Relaxed structures: Fm-3m Pd(111) on P63/mmc Ti2AlC(0001)

9 cells of Pd(111) on 7 of Ti2AlC(0001), with [01-1] along [5-4-10]; the film is strained by −2.3% and −2.3% in the plane and +2.5% along its normal. The learned potential PET-MAD placed the film on the substrate, for up to three pairs of terminations. DFT then relaxed up to 6 Å on each side of the interface, with the rest of the substrate held and the rest of the film rigid, and the same atoms of each slab alone.

The strained slab of Fm-3m Pd(111) alone (Pd54), relaxed in r2SCAN+rVV10:
54
Lattice="-1.526 7.9293 0 -6.104 -5.2862 0 0 0 25.6" pbc="T T F"
Pd -6.08 -3.59 7.073
Pd -4.045 -1.828 7.071
Pd -6.589 -0.947 7.071
Pd -2.011 -0.065 7.073
Pd -4.555 0.815 7.073
Pd -7.098 1.697 7.073
Pd -2.519 2.577 7.069
Pd -5.063 3.458 7.073
Pd -3.028 5.22 7.072
Pd -4.562 -3.296 9.383
Pd -2.526 -1.535 9.381
Pd -5.07 -0.654 9.381
Pd -0.493 0.229 9.384
Pd -3.036 1.11 9.381
Pd -5.58 1.991 9.384
Pd -1.002 2.871 9.381
Pd -3.545 3.753 9.382
Pd -1.508 5.514 9.383
Pd -5.586 -2.121 11.661
Pd -3.549 -0.36 11.661
Pd -6.093 0.521 11.662
Pd -1.516 1.403 11.661
Pd -4.059 2.284 11.66
Pd -6.603 3.164 11.662
Pd -2.026 4.046 11.661
Pd -4.569 4.927 11.66
Pd -2.533 6.689 11.661
Pd -6.094 -3.591 13.939
Pd -4.059 -1.829 13.939
Pd -6.602 -0.948 13.939
Pd -2.024 -0.067 13.939
Pd -4.568 0.814 13.939
Pd -7.111 1.695 13.939
Pd -2.533 2.577 13.939
Pd -5.076 3.458 13.939
Pd -3.042 5.22 13.939
Pd -4.565 -3.298 16.221
Pd -2.53 -1.536 16.221
Pd -5.073 -0.655 16.221
Pd -0.495 0.226 16.221
Pd -3.039 1.107 16.221
Pd -5.582 1.988 16.221
Pd -1.004 2.869 16.221
Pd -3.547 3.75 16.221
Pd -1.513 5.513 16.221
Pd -5.583 -2.121 18.531
Pd -3.549 -0.359 18.531
Pd -6.092 0.522 18.531
Pd -1.514 1.403 18.531
Pd -4.058 2.284 18.531
Pd -6.601 3.165 18.531
Pd -2.023 4.046 18.531
Pd -4.566 4.927 18.531
Pd -2.531 6.69 18.531

The interface (Al14C14Pd54Ti28), relaxed in r2SCAN+rVV10:
110
Lattice="-1.526 7.9293 0 -6.104 -5.2862 0 0 0 38.4" pbc="T T F"
Ti -6.103 -3.527 6.746
Ti -4.577 -0.884 6.746
Ti -1.525 -0.884 6.746
Ti -6.103 1.76 6.746
Ti -3.051 1.76 6.746
Ti -4.577 4.403 6.746
Ti -1.525 4.403 6.746
C -4.576 -2.646 7.896
C -6.102 -0.003 7.896
C -3.05 -0.003 7.896
C -7.628 2.64 7.896
C -4.576 2.64 7.896
C -1.524 2.64 7.896
C -3.05 5.283 7.896
Ti -6.101 -1.765 9.044
Ti -3.049 -1.765 9.044
Ti -4.575 0.878 9.044
Ti -1.523 0.878 9.044
Ti -6.101 3.522 9.044
Ti -3.049 3.522 9.044
Ti -1.523 6.165 9.044
Al -6.104 -3.524 11.303
Al -4.578 -0.881 11.303
Al -1.526 -0.881 11.303
Al -6.104 1.762 11.303
Al -3.052 1.762 11.303
Al -4.578 4.405 11.303
Al -1.526 4.405 11.303
Ti -6.113 -1.754 13.578
Ti -3.056 -1.755 13.574
Ti -4.59 0.898 13.58
Ti -1.535 0.894 13.569
Ti -6.101 3.535 13.577
Ti -3.062 3.528 13.585
Ti -1.536 6.171 13.572
C -4.577 -2.633 14.722
C -6.123 0.009 14.723
C -3.063 0.008 14.71
C -0.012 0.007 14.703
C -1.538 2.64 14.728
C -4.588 2.653 14.742
C -3.058 5.291 14.723
Ti -6.096 -3.528 15.852
Ti -4.591 -0.862 15.855
Ti -1.531 -0.868 15.851
Ti -3.061 1.745 15.878
Ti -6.14 1.772 15.863
Ti -4.57 4.425 15.881
Ti -1.535 4.394 15.872
Al -5.964 -1.868 18.094
Al -3.116 -1.383 18.142
Al -1.312 0.884 18.139
Al -6.003 3.572 18.148
Al -4.858 0.948 18.175
Al -3.002 3.369 18.195
Al -1.746 6.011 18.159
Pd -1.581 -0.739 20.043
Pd -4.643 2.796 20.084
Pd -5.744 -4.215 20.18
Pd -3.684 -2.542 20.152
Pd -4.088 0.094 20.248
Pd -6.612 1.064 20.178
Pd -2.139 1.959 20.172
Pd -2.601 4.617 20.221
Pd -6.202 -1.562 20.39
Pd -2.606 0.466 22.522
Pd -5.152 1.349 22.53
Pd -3.138 3.121 22.524
Pd -5.683 3.981 22.515
Pd -3.651 5.768 22.506
Pd -1.611 7.515 22.494
Pd -4.646 -1.302 22.596
Pd -0.601 2.225 22.583
Pd -1.107 4.9 22.6
Pd -3.12 -0.957 24.844
Pd -1.089 0.795 24.842
Pd -3.63 1.684 24.836
Pd -6.177 2.56 24.83
Pd -4.145 4.329 24.829
Pd -2.114 6.096 24.842
Pd -5.159 -2.731 24.856
Pd -5.666 -0.076 24.859
Pd -1.604 3.444 24.857
Pd -5.678 -4.223 27.139
Pd -3.643 -2.46 27.139
Pd -6.187 -1.579 27.139
Pd -1.609 -0.698 27.139
Pd -4.152 0.183 27.139
Pd -6.695 1.064 27.139
Pd -2.117 1.945 27.139
Pd -4.661 2.826 27.139
Pd -2.626 4.588 27.139
Pd -4.658 -1.287 29.42
Pd -2.623 0.475 29.42
Pd -5.166 1.356 29.42
Pd -0.588 2.237 29.42
Pd -3.132 3.119 29.42
Pd -5.675 4 29.42
Pd -1.097 4.881 29.42
Pd -3.64 5.762 29.42
Pd -1.606 7.524 29.42
Pd -5.168 -2.753 31.73
Pd -3.133 -0.991 31.73
Pd -5.676 -0.11 31.73
Pd -1.099 0.772 31.73
Pd -3.642 1.653 31.73
Pd -6.185 2.534 31.73
Pd -1.607 3.415 31.73
Pd -4.151 4.296 31.73
Pd -2.116 6.058 31.73
